Relaxed surfaces of InAsTe3 (R3m)

Miller indices refer to the conventional cell with roughly a = 4.1 Å, c = 30.4 Å. A slab's termination, or an adsorbate's site, needn't be the most stable one. Unless it was free, the lattice is the bulk crystal's, which may come from another functional.

A (12-38) slab (9 As, 9 In and 27 Te atoms), relaxed in r2SCAN+rVV10 with the first 15 atoms held:
45
Lattice="10.9897 0 0 -3.161 10.5637 0 0 0 25.2348" pbc="T T F"
Te 4.25 2.094 11.01
As 5.074 4.807 11.103
Te 6.202 7.611 11.312
In 7.412 10.439 11.553
Te 0.456 2.603 11.664
Te 2.67 5.731 12.291
As 3.494 8.444 12.383
Te 7.783 0.685 12.592
In 8.992 3.513 12.833
Te -1.125 6.24 12.944
Te 1.089 9.369 13.571
As 5.074 1.518 13.663
Te 6.202 4.322 13.873
In 7.412 7.151 14.113
Te -2.705 9.878 14.224
Te 1.415 2.072 6.962
Te 5.732 1.576 7.395
As 6.538 4.003 7.564
Te 7.938 7.526 7.556
In -2.234 10.186 8.067
Te 4.374 5.215 8.535
Te 0.779 6.095 8.714
As 5.502 8.154 8.793
Te 9.248 0.247 8.911
In 0.097 3.441 8.974
Te 8.119 3.963 9.746
Te 2.66 9.047 9.823
As 6.572 1.041 9.97
In -1.564 6.803 10.077
Te -1 9.615 10.535
Te 2.67 2.535 14.85
As 3.493 5.296 15.097
Te 4.734 8.05 15.078
Te 9.664 2.88 15.716
In 9.31 0.101 15.885
Te 1.165 6.154 16.145
As 1.764 8.726 16.093
Te 6.078 1.16 16.618
In 7.067 3.935 16.572
Te 8.457 6.508 16.803
As 3.581 1.615 17.223
Te -0.401 9.682 17.308
In 5.939 7.402 17.662
Te 4.699 4.918 17.926
Te 6.079 9.968 18.581

A (1 2 -3 20) slab (11 As, 11 In and 33 Te atoms), relaxed in r2SCAN+rVV10 with the first 25 atoms held:
55
Lattice="11.0265 0 0 -3.1504 13.4285 0 0 0 27.6653" pbc="T T F"
Te -2.363 10.106 11.462
In 7.088 7.729 11.746
Te 5.513 5.076 11.776
As 3.938 2.49 11.868
Te 2.363 0.152 12.188
Te 4.726 9.182 12.466
In 3.15 6.805 12.75
Te 1.575 4.152 12.78
As 0 1.566 12.872
Te 6.301 12.657 13.192
Te 0.788 8.258 13.469
Te 8.664 3.228 13.784
In -0.788 5.881 13.754
As 7.088 0.642 13.875
Te 2.363 11.733 14.196
Te 7.876 7.334 14.473
Te 4.726 2.304 14.788
In 6.301 4.957 14.757
As 0 13.146 14.879
Te -1.575 10.809 15.2
Te 3.938 6.41 15.477
Te 0.788 1.38 15.791
In 2.363 4.033 15.761
As 7.088 12.223 15.883
Te 5.513 9.885 16.203
Te -0.218 4.252 7.327
As 8.821 5.729 8.116
Te 6.909 3.906 8.216
Te 6.083 7.843 8.703
As 4.925 5.46 9.129
Te 3.002 2.698 9.195
Te 1.818 11.019 9.558
As 0.802 4.014 9.815
In 3.776 9.087 9.817
Te 2.002 6.872 9.855
Te 10.161 1.818 10.287
Te 9.326 5.935 10.712
In 0.2 9.14 10.848
As 7.952 3.306 11.125
Te 6.285 1 11.245
Te 0.036 5.526 16.51
As 3.31 11.211 16.679
Te 7.939 0.899 16.777
Te 1.771 9.142 17.178
In 9.46 3.369 17.348
Te 7.06 4.835 17.649
As -0.424 10.523 17.663
Te 0.697 12.84 17.901
In 5.847 2.394 18.39
In 1.443 0.964 18.548
Te 3.192 3.307 18.555
Te 7.715 12.033 18.991
In 8.847 0.434 19.527
Te -0.522 2.715 19.884
Te 6.421 0.913 20.682

A (1 2 -3 20) slab (16 As, 16 In and 48 Te atoms), relaxed in r2SCAN+rVV10 with the first 22 atoms held:
80
Lattice="11.0265 0 0 -3.1504 13.4285 0 0 0 32.6838" pbc="T T F"
Te 2.363 11.733 14.196
Te 7.876 7.334 14.473
Te 4.726 2.304 14.788
In 6.301 4.957 14.757
As 0 13.146 14.879
Te -1.575 10.809 15.2
Te 3.938 6.41 15.477
Te 0.788 1.38 15.791
In 2.363 4.033 15.761
As 7.088 12.223 15.883
Te 5.513 9.885 16.203
Te 0 5.486 16.481
Te 7.876 0.456 16.795
In 9.451 3.109 16.765
As 3.15 11.299 16.886
Te 1.575 8.961 17.207
Te 7.088 4.562 17.484
In 5.513 2.185 17.768
Te 0.788 12.961 17.799
As -0.788 10.375 17.89
Te 8.664 8.037 18.211
Te 3.15 3.639 18.488
Te -0.252 4.324 7.405
Te 6.918 3.997 8.16
As 8.816 5.845 8.195
Te 6.037 7.858 8.649
As 4.897 5.5 9.043
Te 2.79 2.598 9.26
Te 1.944 11.119 9.568
In 3.777 9.097 9.821
As 0.588 3.903 9.908
Te 1.917 6.935 9.898
Te 9.986 1.745 10.302
Te -2.265 10.228 10.709
Te 9.194 5.951 10.805
In 0.306 9.218 10.81
As 7.739 3.207 11.042
Te 6.086 1.018 11.132
Te 5.301 5.039 11.648
In 7.326 8.067 11.684
As 3.812 2.422 11.783
Te 2.262 0.062 12.225
Te 4.798 9.154 12.466
In 3.033 6.807 12.692
Te 1.465 4.179 12.903
As -0.041 1.397 12.968
Te 6.246 12.592 13.181
Te 0.791 8.466 13.533
Te 8.548 3.284 13.7
In -0.696 6.004 13.796
As 7.09 0.59 14.082
As 6.389 9.452 18.735
Te 7.83 12.158 18.772
In 1.642 1.206 18.873
Te 4.807 7.202 19.058
Te 10.307 2.713 19.543
Te 3.946 11.15 19.766
As 2.348 8.8 19.932
In 8.9 0.334 20.231
Te 0.732 6.271 20.224
Te 6.402 1.709 20.528
Te 0.077 10.279 20.769
In 1.766 12.72 20.971
Te 7.922 5.259 21.24
As -1.53 7.427 21.189
As 5.732 6.71 21.544
Te 2.56 0.875 21.627
Te 7.233 9.937 21.867
Te 4.235 4.618 22.05
As 2.02 5.924 22.602
In -2.295 12.331 22.603
Te 3.117 8.243 22.916
Te 9.497 0.337 23.076
In 0.734 9.757 23.525
In 5.214 11.188 23.618
Te 2.552 12.07 23.719
Te -0.899 7.32 23.969
In 8.111 9.21 24.512
Te -1.15 11.394 25.024
Te 5.772 9.63 25.856
